Relaxed structures from a DFT study of the reaction O-ZnEt* + H2O → O-Zn(OH)* + C2H6 (co-reactant's ligand exchange; following O-H* + ZnEt2 → O-ZnEt* + C2H6; the grafted Zn is bonded to one O and one OH of the surface) on hydroxylated wurtzite ZnO(0001), with 5.6 bridging OH per nm²

They can include metastable forms and reference structures, such as a clean host or a free molecule. Learned potentials proposed many of the starting structures, and made any amorphous part.

A slab (C2H16O54Zn49), relaxed in r2SCAN+rVV10 with the first 54 atoms held:
121
Lattice="11.174 0 0 -5.587 9.677 0 0 0 30" pbc="T T F"
H 0.863 1.576 6
H 6.45 1.576 6
H 0.863 4.802 6
H 6.45 4.801 6
H 0.863 8.027 6
H 6.45 8.027 6
O 0.86 1.577 6.964
O 6.447 1.577 6.964
O 3.672 3.197 6.997
O 9.259 3.197 6.997
O 0.86 4.803 6.964
O 6.447 4.803 6.964
O -1.915 6.423 6.997
O 3.672 6.423 6.997
O 0.86 8.028 6.964
O 6.447 8.029 6.964
O -1.915 9.648 6.997
O 3.672 9.649 6.997
Zn 4.475 1.585 7.592
Zn 10.062 1.585 7.592
Zn 1.898 3.19 7.625
Zn 7.486 3.19 7.625
Zn -1.112 4.81 7.592
Zn 4.475 4.81 7.592
Zn -3.689 6.416 7.625
Zn 1.899 6.416 7.625
Zn -1.112 8.036 7.592
Zn 4.475 8.036 7.592
Zn -3.689 9.642 7.625
Zn 1.898 9.642 7.625
O 4.606 1.587 9.586
O 10.193 1.587 9.586
O 1.751 3.179 9.559
O 7.339 3.179 9.559
O -0.981 4.812 9.586
O 4.606 4.812 9.586
O 1.752 6.405 9.559
O 7.339 6.405 9.559
O -0.981 8.038 9.586
O 4.606 8.038 9.586
O -3.836 9.63 9.559
O 1.751 9.63 9.559
Zn 3.638 3.2 10.166
Zn 9.225 3.2 10.166
Zn -1.949 6.425 10.166
Zn 3.638 6.425 10.166
Zn -1.949 9.651 10.166
Zn 3.638 9.651 10.166
Zn 0.864 1.565 10.272
Zn 6.451 1.565 10.272
Zn 0.864 4.791 10.272
Zn 6.451 4.79 10.272
Zn 0.864 8.016 10.272
Zn 6.451 8.016 10.272
O 3.559 3.193 12.144
O 9.153 3.181 12.116
O -1.991 6.407 12.124
O 3.612 6.432 12.123
O -1.988 9.642 12.118
O 3.588 9.664 12.142
O 6.454 1.558 12.228
O 0.901 4.807 12.237
O 6.457 4.8 12.222
O 0.898 8.046 12.216
O 6.478 8.006 12.221
O 0.877 1.577 12.257
Zn 4.548 1.585 12.699
Zn 10.127 1.6 12.731
Zn -1.03 4.781 12.661
Zn 4.549 4.803 12.695
Zn -1.014 8.026 12.664
Zn 4.565 8.052 12.689
Zn 7.345 3.18 12.934
Zn 1.804 6.445 12.916
Zn -3.789 9.613 12.904
Zn 1.765 3.195 12.984
Zn 7.378 6.394 12.95
Zn 1.782 9.643 12.99
O 4.475 1.582 14.628
O -1.025 4.71 14.576
O 4.497 4.804 14.623
O -1.026 8.009 14.582
O 4.577 8.09 14.619
O 10.12 1.659 14.677
O 7.292 3.174 14.907
O 7.43 6.372 14.943
O 1.868 6.495 14.901
O -3.75 9.569 14.904
O 1.807 9.653 14.993
O 1.715 3.197 15.083
Zn 9.31 0.005 15.343
Zn -1.807 6.372 15.257
Zn 3.758 6.465 15.305
Zn -1.848 9.598 15.316
Zn 0.741 1.461 15.419
Zn 3.685 3.2 15.359
Zn 9.186 3.228 15.382
Zn 0.727 4.943 15.462
Zn 6.233 1.567 15.566
Zn 6.256 4.788 15.57
Zn 0.661 7.982 15.642
Zn 6.317 7.986 15.559
O 10.946 0.066 16.683
O 5.258 3.183 16.716
O -0.226 6.264 16.654
O 5.33 6.439 16.673
O -0.311 9.589 16.697
O -1.533 3.636 17.271
H 10.894 0.15 17.64
H 5.252 6.47 17.63
H -0.466 9.532 17.644
H 5.14 3.189 17.67
H -3.495 7.842 17.776
H 9.158 3.096 17.903
Zn -1.454 5.557 17.879
C -3.154 7.715 18.811
H -2.288 8.372 18.933
H 7.477 5.628 19.027
C -2.801 6.255 19.114
H -3.95 8.108 19.457
H -2.468 6.161 20.152

A slab (C2H18O55Zn49), relaxed in r2SCAN+rVV10 with the first 54 atoms held:
124
Lattice="11.174 0 0 -5.587 9.677 0 0 0 30" pbc="T T F"
H 0.863 1.576 6
H 6.45 1.576 6
H 0.863 4.802 6
H 6.45 4.801 6
H 0.863 8.027 6
H 6.45 8.027 6
O 0.86 1.577 6.964
O 6.447 1.577 6.964
O 3.672 3.197 6.997
O 9.259 3.197 6.997
O 0.86 4.803 6.964
O 6.447 4.803 6.964
O -1.915 6.423 6.997
O 3.672 6.423 6.997
O 0.86 8.028 6.964
O 6.447 8.029 6.964
O -1.915 9.648 6.997
O 3.672 9.649 6.997
Zn 4.475 1.585 7.592
Zn 10.062 1.585 7.592
Zn 1.898 3.19 7.625
Zn 7.486 3.19 7.625
Zn -1.112 4.81 7.592
Zn 4.475 4.81 7.592
Zn -3.689 6.416 7.625
Zn 1.899 6.416 7.625
Zn -1.112 8.036 7.592
Zn 4.475 8.036 7.592
Zn -3.689 9.642 7.625
Zn 1.898 9.642 7.625
O 4.606 1.587 9.586
O 10.193 1.587 9.586
O 1.751 3.179 9.559
O 7.339 3.179 9.559
O -0.981 4.812 9.586
O 4.606 4.812 9.586
O 1.752 6.405 9.559
O 7.339 6.405 9.559
O -0.981 8.038 9.586
O 4.606 8.038 9.586
O -3.836 9.63 9.559
O 1.751 9.63 9.559
Zn 3.638 3.2 10.166
Zn 9.225 3.2 10.166
Zn -1.949 6.425 10.166
Zn 3.638 6.425 10.166
Zn -1.949 9.651 10.166
Zn 3.638 9.651 10.166
Zn 0.864 1.565 10.272
Zn 6.451 1.565 10.272
Zn 0.864 4.791 10.272
Zn 6.451 4.79 10.272
Zn 0.864 8.016 10.272
Zn 6.451 8.016 10.272
O 3.585 3.186 12.126
O 9.17 3.15 12.132
O -1.994 6.398 12.128
O 3.604 6.419 12.114
O -2.013 9.631 12.128
O 3.594 9.665 12.145
O 6.45 1.563 12.227
O 0.884 4.834 12.227
O 6.48 4.808 12.221
O 6.486 8.013 12.224
O 0.882 8.061 12.217
O 0.877 1.584 12.267
Zn 4.544 1.565 12.697
Zn -1.044 4.772 12.67
Zn 4.567 4.801 12.667
Zn -1.029 8.02 12.677
Zn 4.566 8.042 12.664
Zn 10.138 1.577 12.798
Zn 1.785 3.226 12.92
Zn 7.352 3.179 12.929
Zn 1.799 6.464 12.9
Zn -3.808 9.619 12.945
Zn 7.382 6.407 12.968
Zn 1.788 9.652 12.982
O 4.455 1.538 14.624
O -1.041 4.674 14.591
O 4.53 4.778 14.586
O -1.06 7.981 14.598
O 4.565 8.018 14.578
O 10.171 1.571 14.769
O 7.3 3.166 14.907
O 1.853 6.534 14.888
O 1.785 3.323 14.959
O 7.423 6.393 14.969
O -3.817 9.595 14.98
O 1.799 9.663 14.979
Zn 3.72 3.189 15.334
Zn -1.82 6.335 15.309
Zn 3.744 6.406 15.281
Zn -1.888 9.57 15.333
Zn 0.866 1.628 15.389
Zn 9.19 3.166 15.382
Zn 0.732 4.977 15.407
Zn 3.712 9.589 15.388
Zn 6.22 1.555 15.565
Zn 6.269 4.783 15.555
Zn 0.655 8.017 15.609
Zn 6.256 7.974 15.582
O 5.265 3.129 16.708
O -0.24 6.235 16.661
O 5.282 6.318 16.68
O -0.329 9.555 16.699
O 4.983 9.25 16.948
O -1.536 3.541 17.297
O 0.57 1.794 17.4
H 0.089 0.907 17.459
H -0.15 2.469 17.477
H 5.212 6.188 17.63
H 4.666 8.622 17.603
H -0.463 9.479 17.648
H 5.104 3.077 17.654
H 9.007 3.149 17.91
Zn -1.18 5.496 18.055
H 7.135 4.764 18.743
H 7.166 6.515 18.868
C 7.442 5.594 19.39
C -2.228 5.559 19.693
H -1.987 4.668 20.283
H 6.831 5.537 20.298
H -1.954 6.416 20.313

A slab (C2H18O55Zn49), relaxed in r2SCAN+rVV10 with the first 54 atoms held:
124
Lattice="11.174 0 0 -5.587 9.677 0 0 0 30" pbc="T T F"
H 0.863 1.576 6
H 6.45 1.576 6
H 0.863 4.802 6
H 6.45 4.801 6
H 0.863 8.027 6
H 6.45 8.027 6
O 0.86 1.577 6.964
O 6.447 1.577 6.964
O 3.672 3.197 6.997
O 9.259 3.197 6.997
O 0.86 4.803 6.964
O 6.447 4.803 6.964
O -1.915 6.423 6.997
O 3.672 6.423 6.997
O 0.86 8.028 6.964
O 6.447 8.029 6.964
O -1.915 9.648 6.997
O 3.672 9.649 6.997
Zn 4.475 1.585 7.592
Zn 10.062 1.585 7.592
Zn 1.898 3.19 7.625
Zn 7.486 3.19 7.625
Zn -1.112 4.81 7.592
Zn 4.475 4.81 7.592
Zn -3.689 6.416 7.625
Zn 1.899 6.416 7.625
Zn -1.112 8.036 7.592
Zn 4.475 8.036 7.592
Zn -3.689 9.642 7.625
Zn 1.898 9.642 7.625
O 4.606 1.587 9.586
O 10.193 1.587 9.586
O 1.751 3.179 9.559
O 7.339 3.179 9.559
O -0.981 4.812 9.586
O 4.606 4.812 9.586
O 1.752 6.405 9.559
O 7.339 6.405 9.559
O -0.981 8.038 9.586
O 4.606 8.038 9.586
O -3.836 9.63 9.559
O 1.751 9.63 9.559
Zn 3.638 3.2 10.166
Zn 9.225 3.2 10.166
Zn -1.949 6.425 10.166
Zn 3.638 6.425 10.166
Zn -1.949 9.651 10.166
Zn 3.638 9.651 10.166
Zn 0.864 1.565 10.272
Zn 6.451 1.565 10.272
Zn 0.864 4.791 10.272
Zn 6.451 4.79 10.272
Zn 0.864 8.016 10.272
Zn 6.451 8.016 10.272
O 9.153 3.18 12.109
O -2.001 6.401 12.119
O 3.596 6.439 12.12
O -1.97 9.668 12.133
O 3.596 9.664 12.131
O 3.576 3.166 12.163
O 0.907 4.796 12.234
O 6.444 4.826 12.211
O 0.887 8.021 12.209
O 6.489 8.02 12.22
O 0.878 1.576 12.258
O 6.45 1.558 12.252
Zn -1.026 4.783 12.649
Zn 10.13 1.601 12.727
Zn 4.536 4.807 12.683
Zn -1.029 8.024 12.654
Zn 4.573 8.049 12.673
Zn 4.554 1.583 12.808
Zn 7.345 3.216 12.891
Zn 1.795 6.43 12.929
Zn -3.774 9.62 12.917
Zn 1.792 9.609 12.94
Zn 1.774 3.189 12.991
Zn 7.375 6.406 12.958
O -1.03 4.691 14.555
O 4.465 4.839 14.6
O -1.046 7.976 14.561
O 4.582 8.103 14.595
O 10.096 1.66 14.67
O 4.569 1.577 14.79
O 7.271 3.273 14.868
O 1.834 6.471 14.921
O -3.72 9.587 14.914
O 1.814 9.559 14.948
O 7.411 6.385 14.95
O 1.724 3.183 15.081
Zn -1.825 6.341 15.266
Zn 3.734 6.5 15.298
Zn 3.73 9.675 15.35
Zn 0.734 1.463 15.418
Zn 6.471 1.56 15.361
Zn 3.699 3.231 15.422
Zn 9.172 3.233 15.379
Zn -1.816 9.561 15.398
Zn 0.704 4.904 15.483
Zn 6.203 4.848 15.574
Zn 0.63 7.93 15.626
Zn 6.318 8.016 15.556
O 10.942 0.085 16.672
O -0.31 6.148 16.69
O 5.282 6.546 16.683
O 4.991 3.608 16.947
O -0.517 9.147 16.93
O -1.695 3.528 17.294
O 6.517 1.589 17.403
H 5.956 0.772 17.509
H 5.893 2.37 17.48
H -0.85 8.487 17.549
H 10.862 0.216 17.621
H 4.666 4.23 17.603
H 5.233 6.668 17.635
H 8.842 3.025 17.813
H -3.454 7.897 17.787
Zn -1.592 5.441 17.872
H 7.267 5.567 18.797
C -3.28 7.642 18.841
C -3.005 6.148 19.03
H -2.439 8.256 19.175
H -4.161 7.99 19.397
H -2.782 5.939 20.081

A slab (C2H18O55Zn49), relaxed in r2SCAN+rVV10 with the first 54 atoms held:
124
Lattice="11.174 0 0 -5.587 9.677 0 0 0 30" pbc="T T F"
H 0.863 1.576 6
H 6.45 1.576 6
H 0.863 4.802 6
H 6.45 4.801 6
H 0.863 8.027 6
H 6.45 8.027 6
O 0.86 1.577 6.964
O 6.447 1.577 6.964
O 3.672 3.197 6.997
O 9.259 3.197 6.997
O 0.86 4.803 6.964
O 6.447 4.803 6.964
O -1.915 6.423 6.997
O 3.672 6.423 6.997
O 0.86 8.028 6.964
O 6.447 8.029 6.964
O -1.915 9.648 6.997
O 3.672 9.649 6.997
Zn 4.475 1.585 7.592
Zn 10.062 1.585 7.592
Zn 1.898 3.19 7.625
Zn 7.486 3.19 7.625
Zn -1.112 4.81 7.592
Zn 4.475 4.81 7.592
Zn -3.689 6.416 7.625
Zn 1.899 6.416 7.625
Zn -1.112 8.036 7.592
Zn 4.475 8.036 7.592
Zn -3.689 9.642 7.625
Zn 1.898 9.642 7.625
O 4.606 1.587 9.586
O 10.193 1.587 9.586
O 1.751 3.179 9.559
O 7.339 3.179 9.559
O -0.981 4.812 9.586
O 4.606 4.812 9.586
O 1.752 6.405 9.559
O 7.339 6.405 9.559
O -0.981 8.038 9.586
O 4.606 8.038 9.586
O -3.836 9.63 9.559
O 1.751 9.63 9.559
Zn 3.638 3.2 10.166
Zn 9.225 3.2 10.166
Zn -1.949 6.425 10.166
Zn 3.638 6.425 10.166
Zn -1.949 9.651 10.166
Zn 3.638 9.651 10.166
Zn 0.864 1.565 10.272
Zn 6.451 1.565 10.272
Zn 0.864 4.791 10.272
Zn 6.451 4.79 10.272
Zn 0.864 8.016 10.272
Zn 6.451 8.016 10.272
O 9.161 0 12.131
O 9.146 3.191 12.105
O -1.976 6.405 12.114
O 3.641 6.415 12.138
O -2.009 9.635 12.117
O 6.439 1.532 12.219
O 3.577 3.223 12.165
O 0.908 4.806 12.234
O 6.45 4.79 12.247
O 0.904 8.035 12.215
O 6.473 8.021 12.22
O 0.881 1.582 12.254
Zn 4.533 1.58 12.686
Zn 10.125 1.608 12.709
Zn -1.022 4.777 12.66
Zn -1.01 8.031 12.657
Zn 4.552 8.068 12.678
Zn 4.554 4.808 12.809
Zn 7.347 3.138 12.905
Zn 1.823 6.441 12.911
Zn 7.393 6.409 12.89
Zn -3.801 9.625 12.925
Zn 1.772 3.195 12.988
Zn 1.78 9.632 12.999
O 4.429 1.548 14.602
O 10.096 1.718 14.635
O -1.025 4.707 14.569
O -1.038 8.004 14.568
O 4.567 8.182 14.594
O 4.579 4.829 14.793
O 7.27 3.065 14.884
O 7.449 6.419 14.897
O 1.916 6.488 14.885
O -3.806 9.582 14.948
O 1.783 9.636 14.999
O 1.718 3.2 15.074
Zn -1.777 6.361 15.277
Zn -1.886 9.568 15.323
Zn 9.285 0.082 15.37
Zn 0.691 1.492 15.447
Zn 3.685 3.175 15.413
Zn 9.179 3.242 15.418
Zn 6.478 4.775 15.374
Zn 0.753 4.948 15.432
Zn 3.793 6.547 15.376
Zn 6.317 7.976 15.482
Zn 6.167 1.501 15.568
Zn 0.665 7.96 15.629
O -0.184 6.265 16.622
O -0.368 9.502 16.713
O 10.765 0.342 16.797
O 4.94 2.762 16.95
O 5.139 6.972 16.889
O -1.891 3.85 17.282
O 6.414 4.772 17.412
H 5.764 4.004 17.473
H 5.898 5.617 17.513
H 4.868 7.706 17.454
H 10.531 0.793 17.615
H 4.604 2.129 17.59
H 8.404 3.771 17.676
H -0.486 9.343 17.654
Zn -1.331 5.665 17.988
H -3.818 7.453 18.208
H -2.427 8.479 18.522
C -3.082 7.725 18.972
C -2.298 6.5 19.463
H -3.634 8.223 19.778
H -2.986 5.772 19.901
H -1.606 6.793 20.258

A slab (C2H18O55Zn49), relaxed in r2SCAN+rVV10 with the first 54 atoms held:
124
Lattice="11.174 0 0 -5.587 9.677 0 0 0 30" pbc="T T F"
H 0.863 1.576 6
H 6.45 1.576 6
H 0.863 4.802 6
H 6.45 4.802 6
H 0.863 8.027 6
H 6.45 8.027 6
O 0.86 1.577 6.964
O 6.447 1.577 6.964
O 3.672 3.197 6.997
O 9.259 3.197 6.997
O 0.86 4.803 6.964
O 6.447 4.803 6.964
O -1.915 6.423 6.997
O 3.672 6.423 6.997
O 0.86 8.028 6.964
O 6.447 8.029 6.964
O -1.915 9.648 6.997
O 3.672 9.648 6.997
Zn 4.475 1.585 7.592
Zn 10.062 1.585 7.592
Zn 1.898 3.19 7.626
Zn 7.486 3.19 7.626
Zn -1.112 4.81 7.592
Zn 4.475 4.81 7.592
Zn -3.688 6.416 7.626
Zn 1.898 6.416 7.626
Zn -1.112 8.036 7.592
Zn 4.475 8.036 7.592
Zn -3.688 9.642 7.626
Zn 1.898 9.642 7.626
O 4.606 1.587 9.586
O 10.193 1.587 9.586
O 1.752 3.179 9.559
O 7.339 3.179 9.559
O -0.981 4.812 9.586
O 4.606 4.812 9.586
O 1.752 6.405 9.559
O 7.339 6.405 9.559
O -0.981 8.038 9.586
O 4.606 8.038 9.586
O -3.836 9.63 9.559
O 1.752 9.63 9.559
Zn 3.638 3.2 10.166
Zn 9.225 3.2 10.166
Zn -1.949 6.425 10.166
Zn 3.638 6.425 10.166
Zn -1.949 9.651 10.166
Zn 3.638 9.651 10.166
Zn 0.864 1.565 10.272
Zn 6.451 1.565 10.272
Zn 0.864 4.791 10.272
Zn 6.451 4.79 10.272
Zn 0.864 8.016 10.272
Zn 6.451 8.016 10.272
O 9.17 3.15 12.131
O 3.585 3.185 12.125
O -1.994 6.398 12.128
O 3.605 6.419 12.113
O -2.013 9.632 12.127
O 3.594 9.665 12.145
O 6.451 1.562 12.227
O 0.884 4.833 12.226
O 6.481 4.807 12.22
O 6.486 8.014 12.224
O 0.883 8.061 12.217
O 0.876 1.584 12.267
Zn 4.545 1.565 12.696
Zn -1.043 4.771 12.67
Zn 4.568 4.8 12.666
Zn -1.029 8.021 12.676
Zn 4.567 8.042 12.663
Zn 10.137 1.577 12.8
Zn 1.786 3.226 12.919
Zn 7.352 3.178 12.93
Zn 1.8 6.464 12.898
Zn -3.808 9.619 12.945
Zn 7.381 6.406 12.968
Zn 1.788 9.651 12.983
O 4.457 1.539 14.624
O -1.04 4.674 14.591
O 4.532 4.777 14.585
O -1.06 7.983 14.597
O 4.567 8.017 14.578
O 10.169 1.572 14.772
O 7.3 3.165 14.907
O 1.855 6.532 14.884
O 1.786 3.322 14.958
O 7.421 6.394 14.969
O -3.816 9.597 14.98
O 1.8 9.659 14.98
Zn 3.721 3.19 15.335
Zn -1.821 6.336 15.304
Zn 3.746 6.405 15.279
Zn -1.887 9.573 15.334
Zn 0.865 1.628 15.389
Zn 9.19 3.168 15.384
Zn 0.735 4.976 15.403
Zn 3.713 9.587 15.389
Zn 6.222 1.552 15.564
Zn 6.268 4.781 15.557
Zn 0.652 8.01 15.614
Zn 6.258 7.975 15.583
O 5.264 3.131 16.707
O -0.233 6.24 16.653
O 5.281 6.315 16.683
O -0.329 9.557 16.7
O 4.992 9.245 16.946
O -1.544 3.558 17.301
O 0.561 1.799 17.399
H 0.083 0.91 17.458
H -0.159 2.473 17.479
H 5.208 6.178 17.631
H 4.677 8.613 17.598
H -0.461 9.487 17.649
H 5.103 3.082 17.654
H 8.998 3.168 17.914
Zn -1.178 5.513 18.051
H 7.136 4.789 18.805
H 7.175 6.543 18.842
C 7.455 5.648 19.406
C -2.212 5.622 19.693
H -1.965 4.755 20.316
H 6.855 5.641 20.324
H -1.931 6.503 20.277

A slab (C2H16O54Zn49), relaxed in r2SCAN+rVV10 with the first 54 atoms held:
121
Lattice="11.174 0 0 -5.587 9.677 0 0 0 30" pbc="T T F"
H 0.863 1.576 6
H 6.45 1.576 6
H 0.863 4.802 6
H 6.45 4.802 6
H 0.863 8.027 6
H 6.45 8.027 6
O 0.86 1.577 6.964
O 6.447 1.577 6.964
O 3.672 3.197 6.997
O 9.259 3.197 6.997
O 0.86 4.803 6.964
O 6.447 4.803 6.964
O -1.915 6.423 6.997
O 3.672 6.423 6.997
O 0.86 8.028 6.964
O 6.447 8.029 6.964
O -1.915 9.648 6.997
O 3.672 9.648 6.997
Zn 4.475 1.585 7.592
Zn 10.062 1.585 7.592
Zn 1.898 3.19 7.626
Zn 7.486 3.19 7.626
Zn -1.112 4.81 7.592
Zn 4.475 4.81 7.592
Zn -3.688 6.416 7.626
Zn 1.898 6.416 7.626
Zn -1.112 8.036 7.592
Zn 4.475 8.036 7.592
Zn -3.688 9.642 7.626
Zn 1.898 9.642 7.626
O 4.606 1.587 9.586
O 10.193 1.587 9.586
O 1.752 3.179 9.559
O 7.339 3.179 9.559
O -0.981 4.812 9.586
O 4.606 4.812 9.586
O 1.752 6.405 9.559
O 7.339 6.405 9.559
O -0.981 8.038 9.586
O 4.606 8.038 9.586
O -3.836 9.63 9.559
O 1.752 9.63 9.559
Zn 3.638 3.2 10.166
Zn 9.225 3.2 10.166
Zn -1.949 6.425 10.166
Zn 3.638 6.425 10.166
Zn -1.949 9.651 10.166
Zn 3.638 9.651 10.166
Zn 0.864 1.565 10.272
Zn 6.451 1.565 10.272
Zn 0.864 4.791 10.272
Zn 6.451 4.79 10.272
Zn 0.864 8.016 10.272
Zn 6.451 8.016 10.272
O 3.56 3.193 12.142
O 9.154 3.183 12.116
O -1.992 6.407 12.122
O 3.611 6.431 12.123
O -1.986 9.639 12.12
O 3.589 9.664 12.141
O 6.455 1.559 12.227
O 0.9 4.807 12.237
O 6.459 4.803 12.223
O 0.896 8.046 12.217
O 6.479 8.003 12.222
O 0.877 1.576 12.257
Zn 4.549 1.585 12.696
Zn 10.126 1.602 12.729
Zn -1.033 4.784 12.665
Zn 4.551 4.802 12.692
Zn -1.017 8.021 12.673
Zn 4.566 8.051 12.686
Zn 7.347 3.181 12.933
Zn 1.804 6.445 12.912
Zn -3.789 9.611 12.902
Zn 1.766 3.195 12.981
Zn 7.383 6.394 12.958
Zn 1.783 9.645 12.986
O 4.475 1.58 14.625
O -1.027 4.715 14.578
O 4.494 4.802 14.62
O -1.031 7.997 14.591
O 4.575 8.089 14.617
O 10.118 1.66 14.675
O 7.291 3.174 14.904
O 1.864 6.496 14.898
O -3.753 9.569 14.904
O 7.432 6.372 14.953
O 1.807 9.655 14.989
O 1.715 3.197 15.079
Zn 9.311 0.006 15.339
Zn -1.81 6.361 15.303
Zn 3.755 6.463 15.303
Zn -1.847 9.595 15.306
Zn 0.739 1.462 15.414
Zn 3.685 3.198 15.357
Zn 9.183 3.231 15.387
Zn 0.725 4.944 15.445
Zn 6.232 1.57 15.566
Zn 6.253 4.787 15.569
Zn 0.666 7.993 15.631
Zn 6.314 7.983 15.554
O 10.944 0.065 16.685
O 5.256 3.185 16.715
O -0.226 6.275 16.657
O 5.321 6.44 16.668
O -0.312 9.592 16.696
O -1.522 3.658 17.252
H 10.869 0.161 17.638
H 5.242 6.436 17.626
H -0.453 9.534 17.645
H 5.144 3.193 17.669
H 9.244 3.087 17.91
Zn -1.178 5.521 18.053
H 7.138 4.944 18.824
H 7.24 6.695 18.867
C 7.486 5.788 19.428
C -2.182 5.701 19.712
H -1.973 4.83 20.343
H 6.885 5.801 20.346
H -1.861 6.574 20.287

A slab (H12O55Zn49), relaxed in r2SCAN+rVV10 with the first 54 atoms held:
116
Lattice="11.174 0 0 -5.587 9.677 0 0 0 30" pbc="T T F"
H 0.863 1.576 6
H 6.45 1.576 6
H 0.863 4.802 6
H 6.45 4.801 6
H 0.863 8.027 6
H 6.45 8.027 6
O 0.86 1.577 6.964
O 6.447 1.577 6.964
O 3.672 3.197 6.997
O 9.259 3.197 6.997
O 0.86 4.803 6.964
O 6.447 4.803 6.964
O -1.915 6.423 6.997
O 3.672 6.423 6.997
O 0.86 8.028 6.964
O 6.447 8.029 6.964
O -1.915 9.648 6.997
O 3.672 9.649 6.997
Zn 4.475 1.585 7.592
Zn 10.062 1.585 7.592
Zn 1.898 3.19 7.625
Zn 7.486 3.19 7.625
Zn -1.112 4.81 7.592
Zn 4.475 4.81 7.592
Zn -3.689 6.416 7.625
Zn 1.899 6.416 7.625
Zn -1.112 8.036 7.592
Zn 4.475 8.036 7.592
Zn -3.689 9.642 7.625
Zn 1.898 9.642 7.625
O 4.606 1.587 9.586
O 10.193 1.587 9.586
O 1.751 3.179 9.559
O 7.339 3.179 9.559
O -0.981 4.812 9.586
O 4.606 4.812 9.586
O 1.752 6.405 9.559
O 7.339 6.405 9.559
O -0.981 8.038 9.586
O 4.606 8.038 9.586
O -3.836 9.63 9.559
O 1.751 9.63 9.559
Zn 3.638 3.2 10.166
Zn 9.225 3.2 10.166
Zn -1.949 6.425 10.166
Zn 3.638 6.425 10.166
Zn -1.949 9.651 10.166
Zn 3.638 9.651 10.166
Zn 0.864 1.565 10.272
Zn 6.451 1.565 10.272
Zn 0.864 4.791 10.272
Zn 6.451 4.79 10.272
Zn 0.864 8.016 10.272
Zn 6.451 8.016 10.272
O 9.146 3.176 12.101
O -1.971 6.399 12.113
O -1.991 9.616 12.128
O 3.592 9.661 12.11
O 6.42 1.544 12.205
O 0.931 1.591 12.24
O 3.581 3.229 12.175
O 6.425 4.817 12.218
O 3.599 6.402 12.157
O 0.92 8.033 12.238
O 6.457 8.029 12.221
O 0.9 4.812 12.251
Zn 10.167 1.588 12.635
Zn 4.52 1.583 12.709
Zn -1.029 4.769 12.675
Zn -1 8.012 12.669
Zn 4.536 8.042 12.691
Zn 4.553 4.816 12.838
Zn 7.315 3.174 12.851
Zn 7.39 6.407 12.878
Zn -3.793 9.619 12.926
Zn 1.805 9.672 12.948
Zn 1.78 3.213 13.02
Zn 1.803 6.425 12.984
O 10.206 1.629 14.543
O 4.424 1.528 14.63
O -1.079 4.637 14.582
O -0.98 7.931 14.599
O 4.508 8.131 14.607
O 7.223 3.132 14.795
O 4.58 4.845 14.817
O 7.453 6.414 14.844
O 7.434 0.07 14.939
O 1.816 6.483 15.036
O -3.776 9.545 14.958
O 1.735 3.227 15.114
Zn 9.116 3.063 15.215
Zn -1.81 6.337 15.317
Zn -1.847 9.526 15.313
Zn 9.352 0.075 15.39
Zn 0.763 1.493 15.441
Zn 3.718 3.181 15.445
Zn 6.309 7.932 15.428
Zn 6.452 4.804 15.528
Zn 3.775 6.52 15.466
Zn 0.783 8.138 15.468
Zn 6.202 1.581 15.584
Zn 0.624 4.926 15.577
O -0.272 9.451 16.677
O 10.711 0.582 16.834
O 5.155 2.894 16.852
O -0.632 5.841 16.898
O 5.177 7.063 16.852
O 9.115 2.826 17.209
H 9.804 2.168 17.408
O 7.25 4.961 17.395
H 5.633 6.415 17.407
H 5.382 9.56 17.445
Zn -1.989 4.722 17.46
H -0.369 9.248 17.612
H 4.884 2.467 17.67
H 6.865 4.154 17.766
